Relaxed point defects in Ba5Ge2N6 (C2/c)

Each is one defect in a periodic cell, named by the atoms that it adds and removes. Nearby atoms may have rearranged, and its site needn't be the most stable one. Unless it was free, the lattice is the bulk crystal's, which may come from another functional.

Al in place of one Ge atom (AlBa30Ge11N36, charge +3), loosely relaxed in r2SCAN:
78
Lattice="10.6468 0 -0.0289 5.3234 10.5339 -0.0144 -2.3608 0 14.0886" pbc="T T T"
Ba 4.715 8.848 0.013
Ba 4.752 1.925 0.087
Ba 10.034 5.428 0.123
N 8.106 0.608 0.804
N 3.008 4.15 0.837
N 8.313 7.69 0.774
Ge 8.081 2.598 1.039
Ge 13.425 6.118 1.044
Ge 8.061 9.632 1.006
N 9.742 3.106 1.733
N 4.369 6.769 1.773
N 9.608 10.321 1.772
N 6.524 10.067 1.996
N 6.66 3.228 2.101
N 11.884 6.501 2.067
Ba 11.932 3.903 2.823
Ba 6.547 7.506 2.95
Ba 9.766 0.531 3.108
Ba 6.337 0.674 3.076
Ba 4.789 4.404 3.499
Ba 10.064 7.816 3.495
Ba 2.847 0.506 4.009
Ba 8.421 3.953 4.035
Ba 13.592 7.456 4.059
N 8.334 6.5 4.939
N 13.393 10.066 4.897
N 2.99 3.154 4.997
N 10.584 2.333 5.243
N 5.197 6.696 5.305
N 10.265 10.167 5.275
N 0.548 1.21 5.566
Ge 11.911 9.561 5.926
Ge 6.818 6.051 5.963
Al 1.643 2.773 6.102
N 6.71 4.065 6.237
N 11.819 7.617 6.222
Ba 4.845 1.914 6.907
Ba 4.642 8.917 6.873
Ba 10.09 5.43 7.077
Ba 8.563 1.558 7.197
Ba 3.702 5.2 7.18
Ba 8.905 8.578 7.188
N 7.176 6.387 7.829
N 12.262 9.95 7.801
N 1.707 2.989 7.913
Ge 6.97 4.455 8.124
Ge 12.219 7.973 8.071
Ge 1.612 1.128 8.26
N 3.2 0.394 8.676
N 0.039 0.411 8.826
N 8.559 3.801 8.836
N 3.228 7.46 8.771
N 5.428 3.989 9.114
N 10.727 7.405 9.084
Ba 5.409 6.588 9.992
Ba 10.639 9.998 10.043
Ba -0.074 2.952 10.177
Ba 3.61 2.775 10.635
Ba 3.601 9.739 10.623
Ba 8.967 6.228 10.705
Ba 7.103 3.03 11.131
Ba 1.861 6.466 11.059
Ba 7.143 10.012 11.087
N 7.031 0.42 12.005
N 1.734 3.942 12.032
N 7.111 7.508 11.999
N 3.895 0.342 12.276
N 3.976 7.352 12.288
N 9.259 3.849 12.375
Ge 5.501 0.936 13.011
Ge 5.58 7.977 12.997
Ge 0.24 4.464 13.065
N 5.375 9.951 13.204
N 5.343 2.899 13.267
N 10.731 6.435 13.254
Ba 8.897 1.595 13.918
Ba 3.586 5.16 13.999
Ba 8.91 8.703 14.054

Al in place of one Ge atom (AlBa30Ge11N36, atomic moments summing to 0.7 μB), loosely relaxed in r2SCAN:
78
Lattice="10.6468 0 -0.0289 5.3234 10.5339 -0.0144 -2.3608 0 14.0886" pbc="T T T"
Ba 4.745 1.9 0.062
Ba 10.054 5.402 0.08
Ba 4.721 8.917 0.072
N 8.215 0.601 0.777
N 2.908 4.132 0.827
N 8.255 7.649 0.797
Ge 8.081 2.567 1.033
Ge 13.39 6.103 1.022
Ge 8.076 9.618 1.022
N 9.701 3.163 1.732
N 4.357 6.73 1.729
N 9.69 10.238 1.709
N 11.872 6.596 2.039
N 6.56 10.122 2.034
N 6.578 3.096 2.058
Ba 6.494 0.536 2.975
Ba 11.837 4.021 2.962
Ba 6.491 7.563 2.972
Ba 10.047 0.788 3.489
Ba 4.73 4.351 3.508
Ba 10.039 7.845 3.464
Ba 2.977 0.579 4.021
Ba 8.305 4.022 4.004
Ba 13.615 7.533 4.018
N 8.247 6.579 4.942
N 13.542 10.102 4.943
N 2.919 3.132 4.962
N 10.41 10.189 5.238
N 10.423 3.007 5.3
N 5.115 6.701 5.259
Ge 12.021 9.59 5.946
Al 1.472 2.602 6.031
Ge 6.724 6.087 5.957
N 1.222 0.657 6.196
N 6.591 4.117 6.202
N 11.882 7.62 6.196
Ba 4.725 1.907 6.9
Ba 10.073 5.378 6.937
Ba 4.731 8.917 6.939
Ba 8.775 1.613 7.142
Ba 3.543 5.13 7.126
Ba 8.866 8.633 7.103
N 7.045 6.42 7.832
N 12.361 9.916 7.82
N 1.778 2.933 7.897
Ge 1.542 0.987 8.078
Ge 6.899 4.456 8.079
Ge 12.216 7.949 8.067
N 3.154 0.309 8.738
N 8.511 3.865 8.792
N 3.182 7.365 8.81
N 0.025 0.446 9.088
N 5.384 3.929 9.082
N 10.689 7.424 9.058
Ba -0.024 2.989 10.04
Ba 5.304 6.49 10.023
Ba 10.612 10.007 9.982
Ba 3.506 2.715 10.481
Ba 8.88 6.214 10.567
Ba 3.56 9.717 10.577
Ba 7.107 9.994 11.037
Ba 7.095 2.99 11.077
Ba 1.785 6.492 11.09
N 7.032 0.419 11.981
N 1.719 3.94 12.028
N 7.045 7.442 11.999
N 3.902 0.328 12.284
N 9.229 3.83 12.316
N 3.916 7.33 12.326
Ge 5.515 0.931 12.992
Ge 0.198 4.439 13.035
Ge 5.53 7.95 13.011
N 10.665 6.406 13.237
N 5.361 9.919 13.234
N 5.366 2.895 13.255
Ba 8.874 1.62 13.95
Ba 8.874 8.656 13.95
Ba 3.554 5.132 13.98

Al in place of one Ge atom (AlBa30Ge11N36, charge +2, atomic moments summing to 0.7 μB), loosely relaxed in r2SCAN:
78
Lattice="10.6468 0 -0.0289 5.3234 10.5339 -0.0144 -2.3608 0 14.0886" pbc="T T T"
Ba 4.711 8.87 0.048
Ba 4.747 1.928 0.088
Ba 10.049 5.434 0.111
N 8.14 0.607 0.787
N 2.986 4.141 0.845
N 8.291 7.679 0.778
Ge 8.08 2.596 1.022
Ge 8.064 9.632 1.007
Ge 13.423 6.108 1.052
N 9.731 3.145 1.693
N 4.374 6.753 1.778
N 9.624 10.308 1.75
N 6.529 10.08 1.997
N 6.652 3.189 2.1
N 11.884 6.498 2.076
Ba 11.906 3.891 2.876
Ba 6.362 0.622 3.043
Ba 6.532 7.535 2.968
Ba 9.828 0.594 3.193
Ba 4.805 4.38 3.518
Ba 10.058 7.829 3.484
Ba 2.848 0.533 4.037
Ba 8.442 3.954 4.042
Ba 13.604 7.461 4.07
N 8.329 6.511 4.941
N 13.408 10.037 4.884
N 3.008 3.157 5.018
N 10.538 2.442 5.241
N 5.196 6.713 5.321
N 10.285 10.164 5.263
N 0.518 1.234 5.595
Ge 11.924 9.556 5.921
Ge 6.816 6.06 5.97
Al 1.609 2.756 6.083
N 6.684 4.081 6.237
N 11.806 7.605 6.221
Ba 4.854 1.904 6.89
Ba 4.654 8.951 6.875
Ba 10.106 5.403 7.046
Ba 8.673 1.579 7.165
Ba 3.692 5.175 7.183
Ba 8.926 8.565 7.182
N 7.175 6.388 7.841
N 12.292 9.939 7.791
N 1.709 3.001 7.913
Ge 6.97 4.453 8.123
Ge 12.22 7.969 8.069
Ge 1.589 1.132 8.235
N 3.181 0.382 8.651
N 8.562 3.812 8.834
N 3.225 7.443 8.77
N 0.05 0.417 8.925
N 5.431 3.978 9.118
N 10.724 7.407 9.089
Ba 5.387 6.563 9.997
Ba 10.638 10.005 10.005
Ba -0.06 2.949 10.162
Ba 3.597 2.782 10.629
Ba 3.599 9.739 10.626
Ba 8.939 6.226 10.682
Ba 7.114 3.038 11.126
Ba 1.849 6.477 11.068
Ba 7.133 10.002 11.074
N 7.027 0.426 11.984
N 1.737 3.95 12.033
N 7.095 7.492 11.996
N 3.896 0.323 12.268
N 3.96 7.342 12.299
N 9.263 3.848 12.369
Ge 5.5 0.928 13
Ge 5.567 7.967 13
Ge 0.241 4.463 13.069
N 5.321 2.89 13.246
N 5.367 9.939 13.202
N 10.726 6.43 13.263
Ba 8.89 1.59 13.931
Ba 3.58 5.145 13.999
Ba 8.895 8.692 14.032

Ga in place of one Ge atom (Ba30GaGe11N36, charge +1), loosely relaxed in r2SCAN:
78
Lattice="10.6468 0 -0.0289 5.3234 10.5339 -0.0144 -2.3608 0 14.0886" pbc="T T T"
Ba 4.705 8.884 0.049
Ba 4.766 1.926 0.08
Ba 10.048 5.408 0.139
N 8.167 0.597 0.77
N 3.025 4.159 0.837
N 8.332 7.686 0.768
Ge 13.432 6.119 1.045
Ge 8.082 9.641 1.007
Ge 8.12 2.573 1.06
N 9.772 3.115 1.737
N 9.649 10.308 1.735
N 4.383 6.778 1.761
N 6.552 10.081 2.005
N 6.7 3.16 2.143
N 11.891 6.513 2.064
Ba 11.954 3.906 2.863
Ba 6.561 7.511 2.94
Ba 6.411 0.584 3.018
Ba 9.919 0.594 3.325
Ba 4.868 4.401 3.513
Ba 10.06 7.817 3.464
Ba 2.849 0.561 4.081
Ba 8.52 3.858 4.139
Ba 13.608 7.439 4.073
N 8.35 6.453 4.927
N 13.44 10.007 4.909
N 3.098 3.178 4.968
N 10.308 10.146 5.217
N 5.216 6.745 5.274
N 10.561 2.326 5.372
N 0.59 1.05 5.946
Ge 6.813 6.053 5.942
Ge 11.931 9.539 5.916
Ga 1.629 2.899 6.057
N 6.631 4.092 6.224
N 11.814 7.586 6.226
Ba 4.828 1.873 6.89
Ba 4.736 8.965 6.892
Ba 10.158 5.374 7.091
Ba 8.927 8.542 7.126
Ba 8.718 1.548 7.204
Ba 3.716 5.202 7.154
N 7.104 6.407 7.819
N 12.214 9.934 7.789
Ge 1.408 1.126 8.048
N 1.701 3.063 7.976
Ge 6.943 4.462 8.104
Ge 12.215 7.975 8.074
N 3.018 0.328 8.487
N 8.533 3.863 8.843
N 3.218 7.446 8.774
N -0.025 0.494 9.076
N 5.405 3.972 9.103
N 10.716 7.427 9.101
Ba 5.376 6.573 10.003
Ba 10.55 10.043 9.957
Ba -0.079 2.977 10.158
Ba 3.485 2.764 10.458
Ba 3.544 9.739 10.585
Ba 8.946 6.234 10.68
Ba 7.098 10.032 11.009
Ba 7.072 3.042 11.122
Ba 1.837 6.488 11.072
N 6.982 0.437 11.943
N 1.741 3.955 12.036
N 7.091 7.502 11.982
N 3.868 0.38 12.253
N 3.963 7.33 12.317
N 9.248 3.854 12.392
Ge 5.485 0.958 12.985
Ge 5.569 7.981 12.996
Ge 0.239 4.463 13.069
N 5.363 9.944 13.205
N 5.365 2.915 13.292
N 10.72 6.436 13.257
Ba 8.864 1.596 13.923
Ba 3.595 5.144 13.991
Ba 8.882 8.703 13.983

Ga in place of one Ge atom (Ba30GaGe11N36, charge +3, atomic moments summing to 1.3 μB), loosely relaxed in r2SCAN:
78
Lattice="10.6468 0 -0.0289 5.3234 10.5339 -0.0144 -2.3608 0 14.0886" pbc="T T T"
Ba 11.279 8.725 -0.021
Ba 4.754 1.928 0.09
Ba 10.033 5.436 0.131
N 8.071 0.612 0.794
N 8.307 7.681 0.777
N 3.034 4.166 0.853
Ge 8.071 2.608 1.02
Ge 13.432 6.13 1.05
Ge 8.066 9.626 1
N 9.734 3.104 1.706
N 4.372 6.793 1.785
N 9.606 10.317 1.772
N 6.527 10.065 1.987
N 6.671 3.246 2.104
N 11.889 6.497 2.073
Ba 11.917 3.883 2.796
Ba 9.752 0.518 3.026
Ba 6.554 7.517 2.953
Ba 6.314 0.681 3.089
Ba 4.804 4.426 3.435
Ba 10.081 7.824 3.507
Ba 2.82 0.528 4.015
Ba 8.437 3.911 4.054
Ba 13.597 7.47 4.071
N 3.056 3.148 4.945
N 8.351 6.465 4.93
N 13.384 10.062 4.872
N 10.622 2.18 5.22
N 5.209 6.703 5.307
N 10.261 10.189 5.269
N 0.363 1.012 5.648
Ge 11.906 9.573 5.918
Ge 6.829 6.041 5.953
Ga 1.698 2.941 6.105
N 6.712 4.06 6.244
N 11.795 7.626 6.218
Ba 4.847 1.9 6.92
Ba 4.657 8.957 6.857
Ba 10.083 5.456 7.128
Ba 8.601 1.574 7.213
Ba 3.766 5.225 7.191
Ba 8.911 8.602 7.172
N 7.176 6.392 7.819
N 12.27 9.952 7.792
N 1.652 2.969 7.954
Ge 6.978 4.46 8.128
Ge 12.223 7.98 8.063
Ge 1.576 1.087 8.259
N 3.177 0.378 8.65
N 3.234 7.448 8.752
N 0.036 0.397 8.929
N 8.562 3.822 8.86
N 5.437 3.995 9.125
N 10.73 7.424 9.09
Ba 5.421 6.589 9.991
Ba 10.639 10.018 10.024
Ba -0.084 2.939 10.21
Ba 3.597 2.779 10.637
Ba 3.583 9.733 10.609
Ba 8.984 6.234 10.731
Ba 1.872 6.452 11.037
Ba 7.103 3.06 11.147
Ba 7.135 9.996 11.096
N 7.023 0.444 11.995
N 1.731 3.941 12.04
N 7.109 7.486 12.009
N 3.892 0.345 12.261
N 3.978 7.342 12.276
N 9.265 3.86 12.398
Ge 5.492 0.943 13.004
Ge 5.577 7.966 13.002
Ge 0.248 4.478 13.083
N 5.371 9.939 13.198
N 5.309 2.907 13.252
N 10.762 6.45 13.258
Ba 8.901 1.592 13.913
Ba 3.588 5.158 13.985
Ba 2.366 8.826 14.068

Ga in place of one Ge atom (Ba30GaGe11N36, atomic moments summing to 0.7 μB), loosely relaxed in r2SCAN:
78
Lattice="10.6468 0 -0.0289 5.3234 10.5339 -0.0144 -2.3608 0 14.0886" pbc="T T T"
Ba 4.743 1.897 0.061
Ba 10.054 5.403 0.075
Ba 4.725 8.916 0.075
N 8.226 0.604 0.788
N 2.908 4.139 0.831
N 8.244 7.647 0.802
Ge 8.088 2.571 1.021
Ge 13.392 6.111 1.018
Ge 8.074 9.618 1.021
N 9.703 3.171 1.725
N 4.359 6.736 1.729
N 9.684 10.235 1.716
N 6.585 3.097 2.045
N 11.873 6.598 2.037
N 6.562 10.13 2.033
Ba 6.471 0.541 2.984
Ba 11.83 4.03 2.972
Ba 6.487 7.579 2.983
Ba 10.04 0.795 3.483
Ba 4.758 4.365 3.489
Ba 10.037 7.845 3.47
Ba 2.955 0.593 4.032
Ba 8.296 4.015 4.008
Ba 13.609 7.536 4.022
N 2.977 3.174 4.927
N 8.242 6.573 4.934
N 13.525 10.099 4.932
N 10.392 10.193 5.241
N 10.358 3.009 5.279
N 5.114 6.708 5.266
Ge 12.007 9.586 5.939
Ga 1.477 2.644 6.01
Ge 6.722 6.084 5.956
N 1.238 0.602 6.216
N 6.584 4.116 6.209
N 11.873 7.615 6.19
Ba 4.71 1.908 6.9
Ba 10.051 5.374 6.923
Ba 4.719 8.921 6.927
Ba 8.789 1.612 7.128
Ba 3.543 5.137 7.124
Ba 8.856 8.634 7.101
N 7.054 6.416 7.831
N 12.361 9.909 7.812
N 1.819 2.913 7.948
Ge 1.553 0.967 8.091
Ge 6.901 4.452 8.082
Ge 12.213 7.943 8.061
N 3.162 0.286 8.758
N 8.513 3.858 8.793
N 3.18 7.361 8.807
N 0.031 0.442 9.099
N 5.387 3.928 9.085
N 10.689 7.418 9.055
Ba -0.03 2.98 10.041
Ba 5.312 6.489 10.013
Ba 10.626 10 9.985
Ba 3.507 2.708 10.481
Ba 8.873 6.21 10.558
Ba 3.549 9.728 10.569
Ba 7.111 9.994 11.042
Ba 7.102 2.983 11.073
Ba 1.785 6.48 11.078
N 7.036 0.416 11.987
N 1.719 3.932 12.033
N 7.044 7.438 12.001
N 3.907 0.319 12.295
N 9.234 3.831 12.316
N 3.916 7.332 12.316
Ge 5.519 0.925 12.999
Ge 0.2 4.443 13.039
Ge 5.53 7.944 13.014
N 5.364 2.891 13.245
N 10.669 6.411 13.232
N 5.36 9.914 13.231
Ba 8.88 1.619 13.955
Ba 3.559 5.14 13.975
Ba 8.875 8.653 13.962

Ga in place of one Ge atom (Ba30GaGe11N36, charge +2, atomic moments summing to 0.6 μB), loosely relaxed in r2SCAN:
78
Lattice="10.6468 0 -0.0289 5.3234 10.5339 -0.0144 -2.3608 0 14.0886" pbc="T T T"
Ba 4.721 8.859 0.003
Ba 4.765 1.928 0.082
Ba 10.04 5.426 0.143
N 8.126 0.612 0.798
N 3.037 4.165 0.838
N 8.339 7.696 0.768
Ge 13.433 6.126 1.043
Ge 8.075 9.642 1.007
Ge 8.11 2.596 1.056
N 9.772 3.103 1.738
N 4.376 6.794 1.765
N 9.618 10.33 1.769
N 6.534 10.067 1.993
N 6.711 3.23 2.141
N 11.89 6.497 2.07
Ba 11.96 3.879 2.819
Ba 6.568 7.502 2.932
Ba 9.806 0.513 3.149
Ba 6.336 0.67 3.073
Ba 4.846 4.424 3.483
Ba 10.067 7.822 3.488
Ba 2.804 0.544 4.066
Ba 8.509 3.869 4.11
Ba 13.592 7.449 4.071
N 8.356 6.442 4.912
N 13.384 10.038 4.883
N 3.09 3.172 4.972
N 10.73 2.063 5.3
N 5.218 6.72 5.279
N 10.264 10.17 5.267
N 0.526 0.912 5.876
Ge 6.827 6.042 5.935
Ge 11.906 9.561 5.926
Ga 1.645 3.028 6.083
N 6.686 4.068 6.229
N 11.807 7.616 6.234
Ba 4.803 1.913 6.892
Ba 4.674 8.959 6.867
Ba 10.096 5.473 7.13
Ba 8.618 1.562 7.191
Ba 3.751 5.245 7.186
Ba 8.888 8.602 7.164
N 7.148 6.397 7.805
N 12.272 9.953 7.798
N 1.717 3.027 7.97
Ge 1.494 1.104 8.087
Ge 6.963 4.461 8.112
Ge 12.22 7.99 8.08
N 3.101 0.378 8.601
N 8.547 3.827 8.84
N 3.221 7.45 8.782
N -0.012 0.458 8.958
N 5.419 4 9.108
N 10.717 7.45 9.104
Ba 5.418 6.6 9.996
Ba 10.595 10.049 9.996
Ba -0.077 2.955 10.158
Ba 3.533 2.778 10.517
Ba 3.559 9.748 10.581
Ba 8.981 6.238 10.734
Ba 7.113 10.045 11.043
Ba 7.085 3.067 11.136
Ba 1.862 6.474 11.058
N 7.007 0.45 11.978
N 1.741 3.947 12.033
N 7.112 7.519 11.989
N 3.881 0.376 12.268
N 3.983 7.34 12.297
N 9.259 3.856 12.391
Ge 5.492 0.96 13.005
Ge 5.584 7.988 12.995
Ge 0.248 4.465 13.068
N 5.369 9.953 13.204
N 5.355 2.919 13.291
N 10.73 6.441 13.254
Ba 8.886 1.595 13.908
Ba 3.601 5.154 13.978
Ba 8.896 8.726 14.025

Ga in place of one Ge atom (Ba60GaGe23N72, charge -1), relaxed in r2SCAN:
156
Lattice="0 14.0453 0 -2.9626 3.5113 -14.0741 -15.9701 3.5113 0.0433" pbc="T T T"
Ba -8.877 5.396 -13.963
Ba -3.532 8.908 -13.969
Ba -8.879 12.416 -13.962
Ba -3.555 15.942 -13.966
Ba -14.211 8.919 -13.928
Ba -14.209 15.939 -13.936
N -5.384 4.11 -13.255
N -10.693 7.63 -13.23
N -5.372 11.147 -13.236
N -16.012 11.154 -13.216
N -10.7 14.659 -13.223
N -16.026 18.175 -13.212
Ge -5.535 6.081 -13.014
Ge -10.845 9.598 -12.997
Ge -16.178 13.116 -12.969
Ge -5.527 13.116 -13.005
Ge -10.854 16.627 -12.99
Ge -16.176 20.148 -12.974
N -14.553 6.694 -12.286
N -3.923 6.694 -12.325
N -9.227 10.203 -12.303
N -14.566 13.741 -12.282
N -3.911 13.722 -12.31
N -9.234 17.228 -12.301
N -17.691 6.624 -11.971
N -7.062 6.582 -12.008
N -12.357 10.114 -11.992
N -17.694 13.631 -11.959
N -7.043 13.632 -11.994
N -12.367 17.151 -11.98
Ba -7.103 4.036 -11.068
Ba -7.119 11.072 -11.062
Ba -12.455 7.577 -11.036
Ba -17.757 11.057 -10.99
Ba -12.45 14.596 -11.04
Ba -17.765 18.11 -11.025
Ba -3.554 11.347 -10.555
Ba -3.532 4.347 -10.492
Ba -8.876 7.837 -10.543
Ba -14.175 11.363 -10.504
Ba -8.876 14.867 -10.536
Ba -14.211 18.373 -10.514
Ba -15.969 7.581 -9.958
Ba -5.324 7.584 -10.037
Ba -10.635 11.079 -10.016
Ba -15.96 14.558 -9.977
Ba -5.307 14.582 -10.01
Ba -10.623 18.103 -10.011
N -5.38 3.089 -9.077
N -10.702 6.61 -9.07
N -15.958 10.135 -9.104
N -5.395 10.147 -9.074
N -10.701 13.639 -9.071
N -16.033 17.12 -9.067
N -3.256 6.706 -8.798
N -8.525 10.214 -8.775
N -3.192 13.704 -8.792
N -8.509 17.232 -8.775
N -13.829 6.684 -8.749
N -13.824 13.739 -8.736
Ge -12.214 6.09 -8.051
Ge -6.91 9.614 -8.072
Ge -6.898 16.625 -8.068
Ga -17.535 9.622 -8.041
Ge -12.213 13.124 -8.048
Ge -17.547 16.615 -8.05
N -1.71 4.025 -7.823
N -7.077 7.649 -7.84
N -1.737 11.136 -7.844
N -12.341 11.153 -7.819
N -7.064 14.654 -7.837
N -12.355 18.161 -7.823
Ba -3.549 8.886 -7.151
Ba -8.863 5.399 -7.098
Ba -14.231 8.927 -7.112
Ba -8.878 12.418 -7.098
Ba -14.209 15.944 -7.086
Ba -3.527 15.937 -7.122
Ba -4.704 5.142 -6.945
Ba -15.419 5.159 -6.91
Ba -10.077 8.65 -6.92
Ba -15.424 12.13 -6.904
Ba -4.729 12.142 -6.925
Ba -10.06 15.671 -6.917
N -6.574 2.889 -6.194
N -11.853 6.397 -6.179
N -6.581 9.927 -6.194
N -11.85 13.435 -6.175
N -17.21 16.942 -6.178
N -17.116 9.9 -6.089
Ge -1.373 4.436 -5.982
Ge -6.719 7.954 -5.968
Ge -1.393 11.464 -5.972
Ge -6.715 14.965 -5.963
Ge -12.028 4.432 -5.946
Ge -12.028 11.465 -5.945
N -5.103 7.358 -5.272
N -5.104 14.358 -5.26
N -10.413 3.829 -5.244
N -15.733 7.309 -5.217
N -10.419 10.856 -5.235
N -15.747 14.379 -5.231
N -2.903 10.955 -4.952
N -2.898 3.926 -4.942
N -8.229 7.432 -4.949
N -13.547 10.96 -4.939
N -8.231 14.453 -4.949
N -13.542 17.962 -4.934
Ba -8.299 2.967 -4.011
Ba -13.619 6.48 -4.005
Ba -2.976 6.474 -4.044
Ba -8.309 9.982 -4.004
Ba -13.628 13.514 -4.016
Ba -2.973 13.511 -4.036
Ba -4.731 2.693 -3.516
Ba -10.046 6.205 -3.48
Ba -15.409 9.711 -3.533
Ba -4.73 9.716 -3.513
Ba -10.058 13.228 -3.488
Ba -15.377 16.741 -3.464
Ba -1.161 2.977 -2.984
Ba -6.483 6.468 -2.984
Ba -1.167 9.987 -2.988
Ba -6.496 13.494 -2.975
Ba -11.81 17.013 -2.954
Ba -11.832 10.004 -2.948
N -1.241 14.451 -2.059
N -6.562 3.919 -2.041
N -11.875 7.449 -2.024
N -1.241 7.428 -2.048
N -6.566 10.939 -2.035
N -11.889 14.457 -2.025
N -9.695 3.835 -1.719
N -15.008 7.344 -1.705
N -4.375 7.348 -1.731
N -9.7 10.856 -1.716
N -15.019 14.371 -1.71
N -4.373 14.354 -1.747
Ge -2.759 0.92 -1.053
Ge -8.076 4.438 -1.03
Ge -2.754 7.945 -1.039
Ge -13.397 7.959 -1.015
Ge -8.082 11.458 -1.024
Ge -13.404 14.977 -1.013
N -2.93 2.884 -0.814
N -8.225 6.405 -0.798
N -13.556 9.928 -0.769
N -2.91 9.916 -0.805
N -8.238 13.427 -0.791
N -13.556 16.944 -0.779
Ba -4.72 5.123 -0.082
Ba -10.059 8.647 -0.051
Ba -4.726 12.148 -0.081
Ba -15.371 12.151 -0.052
Ba -10.053 15.669 -0.059
Ba -15.38 5.138 -0.033

Zn in place of one Ge atom (Ba30Ge11N36Zn, charge -2), loosely relaxed in r2SCAN:
78
Lattice="10.6468 0 -0.0289 5.3234 10.5339 -0.0144 -2.3608 0 14.0886" pbc="T T T"
Ba 4.739 1.887 0.06
Ba 10.084 5.389 0.093
Ba 4.739 8.94 0.098
N 8.233 0.583 0.76
N 2.914 4.143 0.816
N 8.226 7.644 0.823
Ge 8.091 2.55 1.013
Ge 13.388 6.101 1.026
Ge 8.09 9.628 1.045
N 9.7 3.177 1.702
N 4.357 6.746 1.723
N 9.719 10.209 1.723
N 6.555 3.033 1.993
N 11.873 6.612 2.041
N 6.583 10.173 2.043
Ba 6.511 0.527 2.989
Ba 6.463 7.634 3.011
Ba 11.832 4.028 3.071
Ba 4.788 4.347 3.484
Ba 10.041 7.861 3.477
Ba 10.125 0.846 3.655
Ba 8.252 4.102 3.952
Ba 13.609 7.565 4.016
Ba 2.974 0.603 4.108
N 3.05 3.145 4.875
N 8.203 6.654 4.95
N 13.559 10.114 4.959
N 10.262 3.224 5.205
N 5.084 6.711 5.261
N 10.437 10.179 5.26
Zn 1.387 2.664 5.98
Ge 6.694 6.109 5.963
Ge 12.046 9.591 5.972
N 6.573 4.146 6.194
N 11.91 7.607 6.203
N 1.242 0.4 6.255
Ba 4.681 1.93 6.876
Ba 10.037 5.381 6.867
Ba 4.739 8.904 6.958
Ba 8.928 1.656 7.088
Ba 3.461 5.081 7.094
Ba 8.82 8.67 7.096
N 7.025 6.425 7.845
N 12.408 9.887 7.839
N 1.9 2.865 8.019
Ge 1.589 0.928 8.054
Ge 6.895 4.45 8.066
Ge 12.222 7.928 8.08
N 3.189 0.261 8.805
N 8.512 3.871 8.776
N 3.175 7.313 8.832
N 0.058 0.436 9.135
N 5.385 3.92 9.073
N 10.701 7.43 9.089
Ba -0.019 2.972 10.003
Ba 5.287 6.457 10.031
Ba 10.637 9.993 9.969
Ba 3.507 2.694 10.441
Ba 8.869 6.206 10.514
Ba 3.54 9.708 10.519
Ba 7.111 9.969 11.029
Ba 7.108 2.977 11.052
Ba 1.783 6.491 11.094
N 7.054 0.42 11.98
N 1.719 3.935 12.023
N 7.043 7.411 12.015
N 3.91 0.293 12.299
N 9.231 3.83 12.313
N 3.914 7.333 12.34
Ge 5.524 0.917 12.98
Ge 0.201 4.44 13.032
Ge 5.534 7.944 13.026
N 5.375 2.88 13.228
N 10.664 6.412 13.237
N 5.387 9.909 13.251
Ba 8.874 8.642 13.944
Ba 8.877 1.632 14.01
Ba 3.555 5.121 13.981

Zn in place of one Ge atom (Ba30Ge11N36Zn), loosely relaxed in r2SCAN:
78
Lattice="10.6468 0 -0.0289 5.3234 10.5339 -0.0144 -2.3608 0 14.0886" pbc="T T T"
Ba 4.713 8.874 0.016
Ba 4.775 1.932 0.074
Ba 10.058 5.412 0.176
N 8.16 0.59 0.772
N 3.056 4.176 0.842
N 8.308 7.681 0.762
Ge 8.076 9.642 1.001
Ge 8.134 2.567 1.065
Ge 13.44 6.128 1.055
N 9.799 3.095 1.724
N 9.638 10.303 1.737
N 4.384 6.813 1.763
N 6.54 10.094 1.973
N 11.896 6.5 2.08
N 6.74 3.172 2.157
Ba 12.006 3.855 2.887
Ba 6.568 7.544 2.96
Ba 6.341 0.631 3.063
Ba 9.847 0.521 3.248
Ba 4.917 4.422 3.511
Ba 10.07 7.837 3.503
Ba 2.74 0.606 4.133
Ba 8.592 3.841 4.134
Ba 13.602 7.412 4.101
N 3.204 3.183 4.932
N 8.37 6.442 4.916
N 13.377 9.982 4.877
N 10.26 10.156 5.25
N 10.669 2.121 5.276
N 5.24 6.722 5.266
Ge 6.842 6.042 5.937
Ge 11.896 9.543 5.924
N 0.402 0.911 5.976
Zn 1.663 3.028 6.054
N 6.708 4.076 6.234
N 11.768 7.592 6.234
Ba 4.797 1.909 6.849
Ba 4.766 9.017 6.864
Ba 3.729 5.214 7.142
Ba 10.175 5.383 7.142
Ba 8.895 8.571 7.147
Ba 8.707 1.574 7.151
N 7.12 6.409 7.811
N 12.236 9.934 7.79
Ge 1.427 1.141 8.009
N 1.639 3.07 8.046
Ge 6.96 4.466 8.114
Ge 12.205 7.982 8.075
N 3.057 0.384 8.565
N 3.201 7.43 8.769
N 8.535 3.871 8.882
N -0.009 0.438 9.042
N 5.404 3.997 9.097
N 10.709 7.451 9.122
Ba 5.386 6.595 9.972
Ba 10.554 10.073 9.951
Ba -0.115 2.9 10.184
Ba 3.451 2.775 10.39
Ba 3.522 9.749 10.529
Ba 8.965 6.219 10.711
Ba 1.85 6.452 11.049
Ba 7.098 10.03 10.994
Ba 7.049 3.086 11.145
N 6.989 0.472 11.943
N 1.726 3.934 12.037
N 7.094 7.493 11.98
N 3.867 0.37 12.268
N 3.965 7.323 12.297
N 9.238 3.871 12.424
Ge 5.482 0.962 12.989
Ge 5.57 7.977 12.985
Ge 0.242 4.467 13.077
N 5.37 9.938 13.193
N 5.353 2.917 13.308
N 10.738 6.446 13.262
Ba 8.867 1.584 13.911
Ba 3.602 5.148 13.987
Ba 8.877 8.716 13.998
